Relaxed surfaces of BeW3O7 (P63)

Miller indices refer to the conventional cell with roughly a = 7.2 Å, c = 4.8 Å. A slab's termination, or an adsorbate's site, needn't be the most stable one. Unless it was free, the lattice is the bulk crystal's, which may come from another functional.

A (10-12) slab (10 Be, 70 O and 30 W atoms), relaxed in r2SCAN with the first 43 atoms held:
110
Lattice="7.2859 0 0 0 13.5418 0 0 0 27.6668" pbc="T T F"
W 2.209 2.54 11.852
O 0 5.181 11.947
O 6.768 12.638 11.93
W 4.64 1.834 12.126
O 2.012 11.672 12.221
O 2.515 4.425 12.406
O 4.771 10.859 12.537
O 5.274 3.613 12.722
O 0 9.992 12.71
W 6.289 6.699 12.868
W 1.434 5.994 13.143
O 0.518 2.704 13.162
O 2.64 9.214 13.263
O 3.139 1.792 13.431
W 0.437 11.811 13.514
O 5.164 8.378 13.589
Be 0 1.354 13.712
Be 3.643 8.125 13.712
O 5.765 1.085 13.792
W 6.849 4.384 13.769
O 0.503 7.612 13.801
O 1.003 0.249 14.117
W 5.851 10.202 14.14
O 3.125 6.758 14.219
O 3.643 12.843 14.236
W 0.997 9.496 14.415
O 5.655 5.792 14.51
O 6.158 12.087 14.695
O 1.128 4.979 14.826
O 3.643 4.112 14.999
O 1.631 11.274 15.011
W 2.646 0.819 15.157
W 5.077 0.114 15.432
O 4.161 10.366 15.45
O 6.283 3.334 15.552
O 6.782 9.454 15.72
W 4.08 5.931 15.802
O 1.521 2.498 15.877
Be 0 2.245 16.001
Be 3.643 9.016 16.001
O 4.146 1.732 16.09
O 2.122 8.746 16.081
W 3.206 12.045 16.058
O 0.129 3.71 7.355
O 7.208 8.739 8.086
O 7.138 0.945 8.366
O 0.666 6.224 8.383
W 6.376 5.012 8.513
W 1.306 4.375 8.818
O 5.157 6.697 8.771
O 2.679 7.624 8.762
Be 7.276 13.028 8.772
Be 3.613 6.441 8.924
O 6.168 11.996 9.08
W 6.867 2.565 9.222
O 1.309 12.228 9.222
W 0.271 10.302 9.292
O 3.127 5.06 9.551
W 5.861 8.433 9.615
O 3.657 11.004 9.646
W 1.055 7.855 9.68
O 5.539 3.935 9.862
O 1.102 3.12 10.277
O 3.628 2.327 10.395
O 1.572 9.568 10.555
O 6.125 10.118 10.567
W 2.66 12.522 10.636
O 6.299 1.55 10.95
O 4.149 8.539 10.904
W 5.103 11.815 10.853
O 6.806 7.566 11.006
O 1.538 0.683 11.247
W 4.069 4.14 11.234
Be 0.014 0.432 11.363
O 2.061 6.957 11.433
Be 3.587 7.168 11.362
O 4.193 13.506 11.372
W 3.229 10.219 11.495
O 4.64 6.105 11.778
W 2.187 4.373 16.429
O 4.658 7.898 16.356
O 6.792 0.876 16.46
O 0.031 6.958 16.511
W 4.742 3.616 16.763
O 1.998 13.482 16.793
O 2.56 6.234 17.015
O 4.772 12.578 17.088
O 7.254 11.918 17.247
O 5.289 5.402 17.307
W 6.238 8.401 17.481
O 0.617 4.487 17.745
O 3.147 3.452 17.781
W 1.494 7.793 17.787
O 2.651 11.036 17.83
W 0.504 0.251 18.149
O 5.817 3.038 18.182
W 6.897 6.211 18.302
O 5.118 10.129 18.277
Be 0.008 3.211 18.381
O 0.486 9.392 18.383
Be 3.565 9.899 18.367
O 0.804 1.934 18.702
O 2.988 8.589 18.665
W 5.923 11.799 18.693
W 0.94 11.263 18.924
O 6.077 0.131 18.991
O 5.713 7.499 19.094
O 1.156 6.703 19.336
O 1.741 13.002 19.357
O 6.866 11.233 20.277

A (21-30) slab (10 Be, 70 O and 30 W atoms), relaxed in r2SCAN:
110
Lattice="4.9118 0 0 0 19.2767 0 0 0 26.0298" pbc="T T F"
O 1.634 16.297 7.101
O 0.29 8.465 7.178
O 2.32 13.3 7.522
O 0.983 19.145 7.503
O 1.11 2.689 7.575
O 1.116 5.578 7.597
O 0.169 11.584 7.652
Be 3.703 12.434 8.13
Be 1.295 12.41 8.248
W 0.15 1.248 8.273
W 2.168 4.176 8.33
W 2.435 17.569 8.272
W 4.873 6.987 8.412
W 2.621 15.142 8.413
W 4.649 9.745 8.5
O 3.594 2.628 8.733
O 3.576 5.602 8.851
O 3.201 11.031 8.915
O 3.383 8.279 9.006
O 4.069 13.823 8.983
O 3.943 16.511 9.028
O 3.65 19.194 9.023
O 1.264 1.285 9.809
O 1.264 6.879 9.823
O 1.385 15.105 9.81
O 1.313 17.87 9.835
O 0.982 4.107 9.87
O 1.095 9.793 9.867
O 1.265 12.443 9.873
W 2.496 2.857 10.486
W 4.795 8.268 10.527
W 2.421 5.402 10.573
Be 1.31 19.218 10.622
Be 3.744 19.24 10.577
W 0.065 13.848 10.739
W 0.081 16.404 10.749
W 2.351 11.08 10.806
O 3.784 1.343 11.278
O 3.697 4.117 11.407
O 3.55 9.595 11.36
O 3.653 12.475 11.426
O 3.564 15.148 11.43
O 3.783 17.916 11.378
O 3.675 6.847 11.485
O 1.331 0.004 12.131
O 1.239 2.8 12.082
O 1.268 5.558 12.221
O 1.204 8.272 12.228
O 1.023 11.052 12.333
O 1.269 13.676 12.315
O 1.286 16.564 12.311
W 0.058 15.126 12.932
W 0.029 1.498 12.976
W 4.886 4.041 13.045
Be 3.706 6.848 13.042
Be 1.25 6.921 12.988
W 2.43 9.728 12.985
W 2.485 12.271 13.054
W 2.514 17.919 13.097
O 3.725 0.093 13.714
O 3.479 2.717 13.697
O 3.742 16.482 13.719
O 3.66 5.497 13.802
O 3.724 8.211 13.809
O 3.695 10.969 13.947
O 3.787 13.765 13.899
O 1.22 6.922 14.545
O 1.197 1.294 14.604
O 1.241 9.652 14.623
O 1.108 17.898 14.6
O 1.094 4.175 14.67
O 1.327 15.13 14.652
O 1.328 12.426 14.752
W 4.807 2.689 15.224
W 2.537 16.641 15.281
W 2.521 19.198 15.291
Be 3.766 13.828 15.408
W 2.339 5.501 15.503
W 4.877 8.367 15.457
W 0.041 10.912 15.544
Be 1.288 13.805 15.452
O 3.721 1.326 16.157
O 3.551 3.976 16.163
O 3.72 6.89 16.207
O 3.438 9.662 16.16
O 3.72 12.484 16.221
O 3.769 15.176 16.195
O 3.841 17.941 16.22
O 0.927 5.49 17.024
O 1.194 13.851 17.006
O 1.488 16.534 17.002
O 1.613 19.223 17.047
O 0.745 2.738 17.115
O 1.12 8.167 17.178
O 1.138 11.141 17.297
W 2.193 4.024 17.53
W 2.417 6.782 17.618
W 0.165 17.903 17.617
W 4.624 9.593 17.7
Be 3.751 1.359 17.782
W 2.606 12.522 17.756
W 4.891 15.476 17.757
Be 1.247 1.335 17.9
O 2.624 2.185 18.378
O 3.572 8.191 18.433
O 4.776 0.469 18.508
O 3.566 11.08 18.455
O 3.439 13.901 18.527
O 2.746 5.304 18.852
O 4.09 16.749 18.928

A (10-11) slab (6 Be, 42 O and 18 W atoms), relaxed in r2SCAN with the first 24 atoms held:
66
Lattice="7.2859 0 0 3.643 7.9962 0 0 0 26.6289" pbc="T T F"
O 3.643 2.287 11.246
O 4.646 6.329 11.507
O 7.286 5.455 11.892
O 6.283 1.699 11.999
W 6.289 7.173 12.34
O 1.521 0.992 12.55
O 2.515 4.862 12.548
W 2.209 2.897 12.556
Be 7.286 0.785 12.74
W 8.72 6.576 12.805
O 4.146 0.319 12.972
W 4.64 2.3 13.021
O 5.274 4.174 13.083
O 10.411 7.616 13.617
O 7.804 3.429 13.765
W 6.849 5.213 13.866
O 5.655 6.773 14.172
O 3.139 2.632 14.283
Be 7.286 2.293 14.678
O 8.414 6.085 14.708
O 5.765 2.058 14.832
O 3.643 5.304 15.122
O 1.003 1.35 15.383
W 4.08 7.277 15.371
O 7.318 7.524 7.467
O 7.22 2.645 7.943
O 9.948 6.763 8.233
O 2.346 1.803 8.504
O 5.201 6.099 8.57
W 6.391 4.315 8.69
Be 3.654 5.735 8.71
W 5.966 7.969 8.716
W 8.713 3.482 9.034
O 7.95 5.399 8.983
W 8.431 7.426 9.125
O 5.289 1.169 9.247
O 3.218 4.503 9.591
O 0.555 0.446 9.901
W 6.796 2.155 9.986
O 5.643 3.764 10.343
O 6.803 7.6 10.38
Be 3.664 7.244 10.752
O 8.405 3.08 10.856
O 9.414 7.019 10.898
W 4.07 4.263 11.518
O 6.235 4.635 15.68
O 3.569 0.485 15.894
W 2.598 2.238 16.276
O 9.814 7.885 16.446
O 8.674 4.085 16.473
W 9.537 5.929 16.495
W 5.064 1.576 16.77
O 4.175 3.335 16.839
Be 7.057 3.996 16.833
W 4.721 5.299 16.839
O 5.302 7.163 16.999
O 6.892 2.384 17.428
W 3.268 0.203 17.839
O 7.983 6.508 17.835
O 6.239 4.75 18.094
O 3.259 5.527 18.089
W 1.189 2.301 18.417
O 4.824 1.07 18.615
Be 7.592 5.173 18.618
O 1.974 0.844 19.214
O 8.486 3.94 19.185

A (10-10) slab (4 Be, 28 O and 12 W atoms), relaxed in r2SCAN with the first 17 atoms held:
44
Lattice="4.9118 0 0 0 7.2859 0 0 0 27.0793" pbc="T T F"
O 3.63 1.128 11.521
O 1.174 2.515 11.883
W 4.886 4.08 12.054
O 3.63 5.655 12.393
O 1.021 0 12.754
W 2.43 1.434 13.077
O 3.71 3.125 13.4
O 1.254 4.646 13.68
W 2.43 6.289 13.834
O 3.63 0.503 14.347
O 1.254 2.122 14.577
Be 1.277 3.643 14.857
Be 3.733 3.643 14.857
O 3.71 5.164 15.137
O 1.174 6.782 15.367
W 4.886 0.997 15.88
O 3.71 2.64 16.034
O 2.512 0.759 7.895
O 3.763 3.878 7.872
O 0.37 6.187 8.202
O 4.732 1.335 8.418
Be 3.895 7.111 8.42
Be 1.146 0.227 8.498
W 3.008 2.451 8.712
O 1.29 3.296 9.072
W 4.748 4.682 9.482
O 3.467 6.183 9.713
O 1.364 0.611 10.1
W 0.024 2.116 10.292
O 3.38 3.581 10.566
O 1.075 5.328 10.947
W 2.407 6.823 11.367
O 1.3 4.155 16.319
W 4.902 5.822 16.627
O 3.425 7.234 16.906
O 1.065 1.659 17.425
W 2.456 3.156 17.693
O 3.854 4.648 17.793
O 1.182 6.226 18.234
W 4.636 0.434 18.355
O 3.524 1.973 18.691
W 2.444 5.113 19.094
O 1.41 3.616 19.418
O 3.754 6.541 19.592
